Relaxed structures from a DFT study of Al at the Σ5 (210)[001] symmetric tilt grain boundary in fcc Cu

They can include metastable forms and reference structures, such as a clean host or a free molecule. Learned potentials proposed many of the starting structures, and made any amorphous part.

A slab (AlCu179), relaxed in r2SCAN with the first 30 atoms held:
180
Lattice="10.727 0 0 3.5757 7.9954 0 0 0 36.25" pbc="T T F"
Cu 2.678 0.809 16.051
Cu 6.254 0.809 16.051
Cu 9.829 0.809 16.051
Cu 4.466 4.806 16.051
Cu 8.042 4.806 16.051
Cu 11.617 4.806 16.051
Cu 4.466 2.399 16.594
Cu 8.042 2.399 16.594
Cu 11.617 2.399 16.594
Cu 6.254 6.396 16.594
Cu 9.829 6.396 16.594
Cu 13.405 6.396 16.594
Cu 2.678 3.949 17.728
Cu 6.254 3.949 17.728
Cu 9.829 3.949 17.728
Cu 4.466 7.947 17.728
Cu 8.042 7.947 17.728
Cu 11.617 7.947 17.728
Cu 4.466 2.401 18.861
Cu 8.042 2.401 18.861
Cu 11.617 2.401 18.861
Cu 6.254 6.399 18.861
Cu 9.829 6.399 18.861
Cu 13.405 6.399 18.861
Cu 2.678 0.811 19.405
Cu 6.254 0.811 19.405
Cu 9.829 0.811 19.405
Cu 4.466 4.809 19.405
Cu 8.042 4.809 19.405
Cu 11.617 4.809 19.405
Cu 0.887 1.623 6.489
Cu 4.462 1.622 6.489
Cu 8.038 1.623 6.491
Cu 2.675 5.62 6.491
Cu 6.25 5.62 6.49
Cu 9.825 5.62 6.491
Cu 2.675 3.204 7.163
Cu 6.249 3.204 7.164
Cu 9.826 3.204 7.164
Cu 4.463 7.202 7.163
Cu 8.037 7.202 7.164
Cu 11.613 7.202 7.164
Cu 2.675 0.789 7.911
Cu 6.25 0.789 7.912
Cu 9.827 0.789 7.911
Cu 4.463 4.786 7.913
Cu 8.037 4.786 7.913
Cu 11.614 4.787 7.912
Cu 4.463 2.422 8.767
Cu 8.038 2.422 8.767
Cu 11.614 2.423 8.766
Cu 6.25 6.42 8.768
Cu 9.826 6.42 8.768
Cu 13.402 6.421 8.767
Cu 0.888 0.019 9.56
Cu 4.463 0.018 9.561
Cu 8.039 0.018 9.56
Cu 2.675 4.016 9.56
Cu 6.251 4.016 9.561
Cu 9.826 4.016 9.56
Cu 2.676 1.607 10.349
Cu 9.828 1.607 10.35
Cu 6.252 1.607 10.35
Cu 4.464 5.605 10.35
Cu 8.039 5.605 10.351
Cu 11.616 5.605 10.351
Cu 4.464 3.207 11.158
Cu 8.04 3.207 11.157
Cu 11.616 3.207 11.157
Cu 6.252 7.205 11.159
Cu 9.828 7.205 11.158
Cu 13.404 7.205 11.157
Cu 0.889 0.812 11.953
Cu 4.464 0.812 11.953
Cu 8.04 0.812 11.952
Cu 2.677 4.81 11.952
Cu 6.252 4.81 11.953
Cu 9.828 4.81 11.952
Cu 2.676 2.417 12.755
Cu 6.252 2.417 12.756
Cu 9.828 2.417 12.756
Cu 4.464 6.415 12.756
Cu 8.04 6.416 12.756
Cu 11.616 6.415 12.758
Cu 2.677 0.018 13.565
Cu 6.252 0.018 13.564
Cu 9.828 0.018 13.564
Cu 4.465 4.016 13.564
Cu 8.04 4.016 13.563
Cu 11.616 4.016 13.564
Cu 0.89 1.602 14.328
Cu 4.465 1.602 14.327
Cu 8.041 1.602 14.327
Cu 2.677 5.6 14.327
Cu 6.253 5.6 14.327
Cu 9.828 5.6 14.326
Cu 2.678 3.241 15.161
Cu 6.254 3.241 15.162
Cu 9.829 3.241 15.162
Cu 4.466 7.239 15.162
Cu 8.041 7.239 15.161
Cu 11.617 7.239 15.163
Cu 2.678 3.243 20.287
Cu 6.254 3.241 20.292
Cu 9.829 3.24 20.293
Cu 4.465 7.238 20.292
Cu 8.041 7.238 20.292
Cu 11.617 7.237 20.295
Cu 0.889 1.599 21.134
Cu 4.466 1.6 21.134
Cu 8.04 1.6 21.131
Cu 2.677 5.598 21.133
Cu 6.252 5.599 21.134
Cu 9.829 5.598 21.133
Cu 2.676 0.016 21.887
Cu 6.252 0.015 21.887
Cu 9.828 0.016 21.886
Cu 4.465 4.015 21.887
Cu 8.04 4.015 21.885
Cu 11.615 4.015 21.887
Cu 2.676 2.42 22.688
Cu 6.252 2.417 22.7
Cu 9.826 2.417 22.7
Cu 4.464 6.413 22.701
Cu 8.039 6.412 22.702
Cu 11.615 6.413 22.705
Cu 0.885 0.806 23.509
Cu 4.464 0.807 23.51
Cu 8.038 0.808 23.505
Cu 2.677 4.805 23.508
Cu 6.25 4.807 23.509
Cu 9.825 4.807 23.509
Cu 4.464 3.208 24.292
Cu 8.037 3.21 24.29
Cu 11.613 3.207 24.29
Cu 6.25 7.205 24.297
Cu 9.826 7.206 24.293
Cu 13.402 7.204 24.293
Cu 2.674 1.612 25.076
Cu 6.252 1.607 25.099
Cu 9.823 1.606 25.097
Cu 4.463 5.603 25.107
Cu 8.036 5.605 25.105
Cu 11.614 5.6 25.104
Cu 0.881 0.002 25.909
Cu 4.465 0.002 25.909
Cu 8.039 0.002 25.901
Cu 2.674 3.996 25.905
Cu 6.251 4.005 25.907
Cu 9.824 3.999 25.902
Cu 4.465 2.415 26.693
Cu 8.037 2.416 26.691
Cu 11.609 2.414 26.692
Cu 6.247 6.418 26.708
Cu 9.831 6.41 26.693
Cu 13.396 6.407 26.695
Cu 2.673 0.832 27.45
Cu 6.252 0.82 27.484
Cu 9.82 0.818 27.484
Cu 4.459 4.811 27.492
Cu 8.037 4.819 27.49
Cu 11.612 4.811 27.492
Cu 2.672 3.18 28.349
Cu 6.252 3.186 28.341
Cu 9.821 3.183 28.341
Cu 11.611 7.183 28.345
Cu 4.451 7.176 28.355
Cu 8.046 7.181 28.352
Cu 0.882 1.602 29.098
Cu 4.463 1.606 29.099
Cu 8.035 1.605 29.087
Cu 2.665 5.594 29.088
Cu 6.251 5.602 29.114
Cu 9.829 5.597 29.089
Al 2.673 0.029 29.819
Cu 6.252 0.029 29.771
Cu 9.819 0.027 29.771
Cu 4.465 4.021 29.771
Cu 8.039 4.017 29.77
Cu 11.604 4.015 29.773

A slab (AlCu179), relaxed in r2SCAN with the first 30 atoms held:
180
Lattice="10.727 0 0 3.5757 7.9954 0 0 0 36.25" pbc="T T F"
Cu 2.678 0.809 16.051
Cu 6.254 0.809 16.051
Cu 9.829 0.809 16.051
Cu 4.466 4.806 16.051
Cu 8.042 4.806 16.051
Cu 11.617 4.806 16.051
Cu 4.466 2.399 16.594
Cu 8.042 2.399 16.594
Cu 11.617 2.399 16.594
Cu 6.254 6.396 16.594
Cu 9.829 6.396 16.594
Cu 13.405 6.396 16.594
Cu 2.678 3.949 17.728
Cu 6.254 3.949 17.728
Cu 9.829 3.949 17.728
Cu 4.466 7.947 17.728
Cu 8.042 7.947 17.728
Cu 11.617 7.947 17.728
Cu 4.466 2.401 18.861
Cu 8.042 2.401 18.861
Cu 11.617 2.401 18.861
Cu 6.254 6.399 18.861
Cu 9.829 6.399 18.861
Cu 13.405 6.399 18.861
Cu 2.678 0.811 19.405
Cu 6.254 0.811 19.405
Cu 9.829 0.811 19.405
Cu 4.466 4.809 19.405
Cu 8.042 4.809 19.405
Cu 11.617 4.809 19.405
Al 2.676 0.019 5.702
Cu 6.25 5.634 6.435
Cu 0.886 1.592 6.468
Cu 4.466 1.598 6.467
Cu 8.036 1.629 6.493
Cu 2.646 5.599 6.474
Cu 9.855 5.593 6.474
Cu 2.673 3.197 7.143
Cu 4.41 7.182 7.119
Cu 8.095 7.184 7.117
Cu 6.248 3.21 7.163
Cu 9.832 3.196 7.165
Cu 11.612 7.2 7.169
Cu 6.26 0.795 7.926
Cu 9.816 0.79 7.924
Cu 4.462 4.78 7.894
Cu 8.039 4.789 7.899
Cu 11.616 4.772 7.917
Cu 2.677 0.84 8.029
Cu 4.479 2.431 8.772
Cu 8.039 2.427 8.768
Cu 11.601 2.424 8.777
Cu 6.25 6.421 8.762
Cu 9.835 6.411 8.764
Cu 13.397 6.407 8.764
Cu 4.474 0.013 9.55
Cu 6.255 4.027 9.547
Cu 0.877 0.01 9.55
Cu 8.04 0.013 9.566
Cu 2.677 4.004 9.553
Cu 9.823 4.015 9.563
Cu 4.463 5.602 10.34
Cu 8.041 5.609 10.343
Cu 2.679 1.619 10.385
Cu 6.258 1.612 10.356
Cu 9.822 1.608 10.36
Cu 11.617 5.597 10.354
Cu 4.471 3.21 11.162
Cu 8.038 3.21 11.16
Cu 11.613 3.208 11.168
Cu 6.253 7.206 11.161
Cu 9.829 7.204 11.155
Cu 13.404 7.202 11.156
Cu 0.887 0.809 11.948
Cu 4.468 0.811 11.949
Cu 6.253 4.812 11.944
Cu 8.04 0.81 11.957
Cu 2.68 4.805 11.95
Cu 9.825 4.809 11.954
Cu 2.679 2.422 12.771
Cu 6.255 2.419 12.762
Cu 9.826 2.418 12.76
Cu 4.464 6.414 12.753
Cu 8.041 6.414 12.754
Cu 11.616 6.413 12.752
Cu 2.677 0.018 13.57
Cu 6.253 0.016 13.565
Cu 9.83 0.017 13.566
Cu 4.469 4.017 13.567
Cu 8.038 4.015 13.568
Cu 11.616 4.016 13.567
Cu 0.889 1.601 14.324
Cu 4.467 1.602 14.325
Cu 8.04 1.6 14.328
Cu 2.677 5.599 14.324
Cu 6.253 5.601 14.322
Cu 9.829 5.599 14.326
Cu 2.679 3.244 15.168
Cu 6.254 3.242 15.167
Cu 9.829 3.242 15.163
Cu 4.465 7.237 15.164
Cu 8.042 7.238 15.162
Cu 11.618 7.237 15.161
Cu 2.678 3.241 20.295
Cu 6.254 3.24 20.296
Cu 9.83 3.241 20.295
Cu 4.466 7.24 20.293
Cu 8.042 7.239 20.293
Cu 11.617 7.239 20.293
Cu 0.89 1.602 21.133
Cu 4.463 1.603 21.133
Cu 8.042 1.603 21.134
Cu 2.677 5.601 21.13
Cu 6.253 5.6 21.13
Cu 9.829 5.601 21.132
Cu 2.677 0.019 21.885
Cu 6.251 0.02 21.885
Cu 9.828 0.019 21.885
Cu 4.463 4.017 21.883
Cu 8.041 4.016 21.884
Cu 11.616 4.017 21.885
Cu 2.675 2.419 22.705
Cu 6.25 2.416 22.705
Cu 9.829 2.417 22.705
Cu 4.465 6.418 22.7
Cu 8.039 6.416 22.7
Cu 11.615 6.419 22.701
Cu 0.891 0.812 23.508
Cu 4.46 0.811 23.507
Cu 8.039 0.812 23.508
Cu 2.678 4.813 23.503
Cu 6.251 4.808 23.502
Cu 9.826 4.81 23.505
Cu 4.462 3.212 24.291
Cu 8.039 3.211 24.29
Cu 11.617 3.214 24.293
Cu 6.252 7.209 24.294
Cu 9.824 7.211 24.291
Cu 13.406 7.213 24.292
Cu 2.676 1.607 25.11
Cu 6.245 1.609 25.105
Cu 9.833 1.609 25.106
Cu 4.468 5.61 25.098
Cu 8.035 5.607 25.101
Cu 11.615 5.611 25.096
Cu 0.896 0.01 25.908
Cu 4.453 0.009 25.909
Cu 8.039 0.01 25.903
Cu 2.677 4.011 25.898
Cu 6.247 4.004 25.901
Cu 9.827 4.005 25.901
Cu 4.449 2.417 26.694
Cu 8.038 2.419 26.689
Cu 11.625 2.418 26.692
Cu 6.249 6.428 26.704
Cu 9.821 6.417 26.686
Cu 13.406 6.42 26.686
Cu 6.245 0.819 27.485
Cu 9.832 0.824 27.486
Cu 4.457 4.827 27.482
Cu 8.039 4.824 27.483
Cu 11.615 4.825 27.479
Cu 2.671 0.797 27.556
Cu 2.671 3.186 28.334
Cu 6.251 3.18 28.336
Cu 9.825 3.2 28.335
Cu 4.493 7.202 28.348
Cu 8.005 7.199 28.348
Cu 11.614 7.18 28.326
Cu 6.246 5.577 29.039
Cu 0.873 1.618 29.06
Cu 4.467 1.608 29.057
Cu 8.042 1.611 29.077
Cu 2.688 5.612 29.076
Cu 9.813 5.616 29.079
Cu 6.263 0.024 29.746
Cu 9.813 0.021 29.747
Cu 4.458 4.016 29.755
Cu 8.036 4.025 29.76
Cu 11.617 4.037 29.754

A slab (AlCu179), relaxed in r2SCAN with the first 30 atoms held:
180
Lattice="10.727 0 0 3.5757 7.9954 0 0 0 36.25" pbc="T T F"
Cu 2.678 0.809 16.051
Cu 6.254 0.809 16.051
Cu 9.829 0.809 16.051
Cu 4.466 4.806 16.051
Cu 8.042 4.806 16.051
Cu 11.617 4.806 16.051
Cu 4.466 2.399 16.594
Cu 8.042 2.399 16.594
Cu 11.617 2.399 16.594
Cu 6.254 6.396 16.594
Cu 9.829 6.396 16.594
Cu 13.405 6.396 16.594
Cu 2.678 3.949 17.728
Cu 6.254 3.949 17.728
Cu 9.829 3.949 17.728
Cu 4.466 7.947 17.728
Cu 8.042 7.947 17.728
Cu 11.617 7.947 17.728
Cu 4.466 2.401 18.861
Cu 8.042 2.401 18.861
Cu 11.617 2.401 18.861
Cu 6.254 6.399 18.861
Cu 9.829 6.399 18.861
Cu 13.405 6.399 18.861
Cu 2.678 0.811 19.405
Cu 6.254 0.811 19.405
Cu 9.829 0.811 19.405
Cu 4.466 4.809 19.405
Cu 8.042 4.809 19.405
Cu 11.617 4.809 19.405
Cu 0.888 1.623 6.49
Cu 4.464 1.623 6.49
Cu 8.039 1.622 6.49
Cu 2.676 5.62 6.49
Cu 6.252 5.62 6.49
Cu 9.827 5.62 6.49
Cu 2.676 3.204 7.163
Cu 6.251 3.204 7.163
Cu 9.827 3.204 7.164
Cu 4.464 7.202 7.163
Cu 8.039 7.202 7.163
Cu 11.615 7.201 7.163
Cu 2.676 0.788 7.912
Cu 6.251 0.788 7.912
Cu 9.827 0.788 7.912
Cu 4.464 4.786 7.912
Cu 8.039 4.786 7.912
Cu 11.615 4.786 7.912
Cu 4.464 2.422 8.767
Cu 8.04 2.422 8.767
Cu 11.615 2.422 8.767
Cu 6.252 6.42 8.768
Cu 9.827 6.42 8.767
Cu 13.403 6.42 8.767
Cu 0.889 0.018 9.56
Cu 4.464 0.018 9.56
Cu 8.04 0.018 9.56
Cu 2.677 4.016 9.56
Cu 6.252 4.015 9.56
Cu 9.828 4.016 9.56
Cu 2.677 1.607 10.35
Cu 6.253 1.607 10.35
Cu 9.829 1.607 10.35
Cu 4.465 5.605 10.351
Cu 8.041 5.605 10.351
Cu 11.617 5.605 10.351
Cu 4.466 3.207 11.158
Cu 8.041 3.207 11.158
Cu 11.617 3.207 11.158
Cu 6.253 7.204 11.158
Cu 9.829 7.204 11.158
Cu 13.405 7.204 11.158
Cu 0.89 0.812 11.952
Cu 4.465 0.812 11.952
Cu 8.041 0.812 11.952
Cu 2.678 4.81 11.953
Cu 6.253 4.81 11.953
Cu 9.829 4.81 11.952
Cu 2.677 2.417 12.756
Cu 6.253 2.417 12.756
Cu 9.829 2.417 12.756
Cu 4.465 6.415 12.757
Cu 8.041 6.415 12.757
Cu 11.616 6.415 12.757
Cu 2.677 0.018 13.565
Cu 6.253 0.018 13.565
Cu 9.829 0.018 13.564
Cu 4.465 4.015 13.565
Cu 8.041 4.015 13.564
Cu 11.617 4.015 13.565
Cu 0.89 1.602 14.327
Cu 4.465 1.602 14.327
Cu 8.041 1.602 14.327
Cu 2.678 5.6 14.327
Cu 6.253 5.6 14.327
Cu 9.829 5.6 14.327
Cu 2.678 3.241 15.162
Cu 6.254 3.241 15.162
Cu 9.829 3.241 15.162
Cu 4.466 7.239 15.163
Cu 8.042 7.239 15.162
Cu 11.617 7.239 15.163
Cu 2.678 3.241 20.29
Cu 6.254 3.242 20.293
Cu 9.829 3.241 20.292
Cu 4.466 7.238 20.294
Cu 8.041 7.239 20.294
Cu 11.617 7.238 20.294
Cu 0.888 1.6 21.134
Cu 4.467 1.602 21.134
Cu 8.041 1.602 21.132
Cu 2.677 5.598 21.133
Cu 6.253 5.601 21.135
Cu 9.829 5.599 21.132
Cu 2.676 0.019 21.887
Cu 6.254 0.018 21.886
Cu 9.827 0.017 21.886
Cu 4.465 4.016 21.886
Cu 8.04 4.018 21.885
Cu 11.615 4.015 21.884
Cu 2.676 2.418 22.695
Cu 6.254 2.418 22.701
Cu 9.825 2.418 22.7
Cu 4.461 6.413 22.705
Cu 8.041 6.415 22.703
Cu 11.616 6.412 22.702
Cu 0.883 0.809 23.51
Cu 4.467 0.81 23.509
Cu 8.04 0.81 23.507
Cu 2.674 4.803 23.509
Cu 6.252 4.807 23.509
Cu 9.828 4.808 23.507
Cu 4.465 3.21 24.292
Cu 8.041 3.212 24.291
Cu 11.611 3.209 24.29
Cu 6.25 7.206 24.289
Cu 9.832 7.209 24.291
Cu 13.399 7.204 24.294
Cu 2.674 1.612 25.092
Cu 6.255 1.611 25.102
Cu 9.824 1.609 25.104
Cu 4.46 5.601 25.106
Cu 8.042 5.61 25.101
Cu 11.614 5.604 25.106
Cu 0.877 0.002 25.912
Cu 4.471 0.008 25.909
Cu 8.04 0.008 25.907
Cu 2.672 4.004 25.912
Cu 6.256 4.009 25.905
Cu 9.824 4.009 25.904
Cu 4.472 2.432 26.699
Cu 8.039 2.424 26.697
Cu 11.603 2.427 26.699
Cu 6.251 6.415 26.699
Cu 9.829 6.42 26.697
Cu 13.397 6.414 26.702
Al 2.676 0.827 27.508
Cu 6.255 0.834 27.499
Cu 9.82 0.827 27.501
Cu 4.461 4.831 27.497
Cu 8.043 4.83 27.493
Cu 11.608 4.827 27.5
Cu 6.256 3.211 28.348
Cu 9.82 3.201 28.348
Cu 11.609 7.196 28.347
Cu 2.672 3.205 28.37
Cu 4.449 7.184 28.377
Cu 8.053 7.192 28.367
Cu 0.866 1.618 29.123
Cu 4.483 1.629 29.123
Cu 8.035 1.623 29.099
Cu 2.659 5.614 29.108
Cu 6.259 5.622 29.103
Cu 9.831 5.614 29.104
Cu 2.679 0.041 29.801
Cu 6.264 0.035 29.787
Cu 9.805 0.033 29.787
Cu 8.042 4.038 29.778
Cu 11.6 4.034 29.785
Cu 4.47 4.055 29.778

A slab (AlCu180), relaxed in r2SCAN with the first 30 atoms held:
181
Lattice="10.727 0 0 3.5757 7.9954 0 0 0 36.25" pbc="T T F"
Cu 2.678 0.809 16.051
Cu 6.254 0.809 16.051
Cu 9.829 0.809 16.051
Cu 4.466 4.806 16.051
Cu 8.042 4.806 16.051
Cu 11.617 4.806 16.051
Cu 4.466 2.399 16.594
Cu 8.042 2.399 16.594
Cu 11.617 2.399 16.594
Cu 6.254 6.396 16.594
Cu 9.829 6.396 16.594
Cu 13.405 6.396 16.594
Cu 2.678 3.949 17.728
Cu 6.254 3.949 17.728
Cu 9.829 3.949 17.728
Cu 4.466 7.947 17.728
Cu 8.042 7.947 17.728
Cu 11.617 7.947 17.728
Cu 4.466 2.401 18.861
Cu 8.042 2.401 18.861
Cu 11.617 2.401 18.861
Cu 6.254 6.399 18.861
Cu 9.829 6.399 18.861
Cu 13.405 6.399 18.861
Cu 2.678 0.811 19.405
Cu 6.254 0.811 19.405
Cu 9.829 0.811 19.405
Cu 4.466 4.809 19.405
Cu 8.042 4.809 19.405
Cu 11.617 4.809 19.405
Al 11.616 4.017 5.702
Cu 0.889 1.636 6.433
Cu 4.494 1.595 6.474
Cu 8.01 1.602 6.474
Cu 2.68 5.595 6.468
Cu 6.249 5.626 6.493
Cu 9.825 5.59 6.47
Cu 2.733 3.186 7.115
Cu 9.774 3.184 7.119
Cu 11.613 7.195 7.143
Cu 6.25 3.202 7.169
Cu 4.461 7.208 7.163
Cu 8.045 7.193 7.166
Cu 2.676 0.791 7.899
Cu 6.253 0.775 7.917
Cu 9.826 0.782 7.893
Cu 4.473 4.793 7.926
Cu 8.027 4.788 7.925
Cu 11.617 4.837 8.029
Cu 4.472 2.414 8.763
Cu 8.034 2.409 8.764
Cu 11.614 2.423 8.76
Cu 6.251 6.425 8.768
Cu 9.813 6.422 8.778
Cu 13.419 6.429 8.772
Cu 0.892 0.029 9.547
Cu 2.687 4.01 9.549
Cu 9.817 4.008 9.549
Cu 4.46 0.018 9.564
Cu 8.042 0.006 9.553
Cu 6.253 4.011 9.566
Cu 2.679 1.611 10.343
Cu 9.828 1.605 10.339
Cu 6.254 1.599 10.353
Cu 4.47 5.61 10.357
Cu 8.034 5.607 10.359
Cu 11.619 5.617 10.385
Cu 4.466 3.207 11.155
Cu 8.041 3.204 11.155
Cu 11.617 3.208 11.159
Cu 6.251 7.208 11.16
Cu 9.826 7.206 11.168
Cu 13.411 7.209 11.163
Cu 0.89 0.815 11.944
Cu 8.044 0.808 11.95
Cu 2.68 4.809 11.948
Cu 9.826 4.807 11.947
Cu 4.462 0.812 11.955
Cu 6.253 4.808 11.957
Cu 2.678 2.416 12.754
Cu 6.254 2.416 12.752
Cu 9.828 2.416 12.753
Cu 4.467 6.417 12.762
Cu 8.038 6.416 12.76
Cu 11.618 6.42 12.771
Cu 2.675 0.018 13.568
Cu 6.253 0.019 13.568
Cu 9.833 0.019 13.568
Cu 4.465 4.013 13.565
Cu 8.043 4.015 13.565
Cu 11.617 4.016 13.569
Cu 0.89 1.604 14.322
Cu 4.466 1.602 14.327
Cu 8.041 1.601 14.324
Cu 2.679 5.6 14.324
Cu 6.253 5.598 14.329
Cu 9.829 5.599 14.323
Cu 2.678 3.24 15.163
Cu 6.255 3.239 15.16
Cu 9.829 3.24 15.163
Cu 4.466 7.24 15.167
Cu 8.041 7.239 15.164
Cu 11.618 7.241 15.168
Cu 2.678 3.24 20.294
Cu 6.254 3.24 20.294
Cu 9.829 3.241 20.294
Cu 4.466 7.238 20.295
Cu 8.041 7.239 20.294
Cu 11.617 7.238 20.296
Cu 0.89 1.602 21.132
Cu 4.465 1.602 21.132
Cu 8.041 1.602 21.132
Cu 2.677 5.599 21.133
Cu 6.253 5.6 21.132
Cu 9.829 5.6 21.133
Cu 2.677 0.018 21.885
Cu 6.252 0.018 21.885
Cu 9.828 0.018 21.884
Cu 4.464 4.016 21.885
Cu 8.04 4.016 21.885
Cu 11.616 4.016 21.883
Cu 2.676 2.417 22.703
Cu 6.251 2.417 22.702
Cu 9.827 2.417 22.703
Cu 4.463 6.415 22.703
Cu 8.039 6.415 22.703
Cu 11.615 6.414 22.704
Cu 0.888 0.81 23.506
Cu 4.463 0.81 23.506
Cu 8.039 0.81 23.506
Cu 2.675 4.807 23.507
Cu 6.251 4.808 23.506
Cu 9.827 4.807 23.507
Cu 4.463 3.21 24.291
Cu 8.039 3.211 24.291
Cu 11.614 3.21 24.29
Cu 6.251 7.208 24.292
Cu 9.827 7.208 24.291
Cu 13.402 7.208 24.291
Cu 2.674 1.607 25.102
Cu 6.251 1.607 25.102
Cu 9.826 1.607 25.102
Cu 4.463 5.604 25.103
Cu 8.039 5.605 25.103
Cu 11.614 5.604 25.103
Cu 0.886 0.004 25.904
Cu 4.462 0.004 25.904
Cu 8.037 0.004 25.904
Cu 2.673 4.001 25.904
Cu 6.25 4.002 25.904
Cu 9.825 4.002 25.904
Cu 4.461 2.416 26.693
Cu 8.037 2.417 26.693
Cu 11.612 2.416 26.692
Cu 6.249 6.414 26.694
Cu 9.825 6.414 26.693
Cu 13.4 6.413 26.693
Cu 2.672 0.82 27.488
Cu 6.249 0.821 27.489
Cu 9.824 0.821 27.488
Cu 4.46 4.818 27.489
Cu 8.036 4.819 27.489
Cu 11.611 4.818 27.489
Cu 2.671 3.185 28.343
Cu 6.248 3.186 28.343
Cu 9.824 3.186 28.343
Cu 4.46 7.183 28.342
Cu 8.036 7.184 28.344
Cu 11.612 7.184 28.342
Cu 0.884 1.604 29.087
Cu 4.46 1.604 29.088
Cu 8.036 1.605 29.088
Cu 2.671 5.602 29.088
Cu 6.248 5.602 29.088
Cu 9.824 5.602 29.087
Cu 2.671 0.024 29.766
Cu 6.249 0.023 29.766
Cu 9.824 0.022 29.766
Cu 4.459 4.02 29.765
Cu 8.037 4.021 29.766
Cu 11.611 4.02 29.767
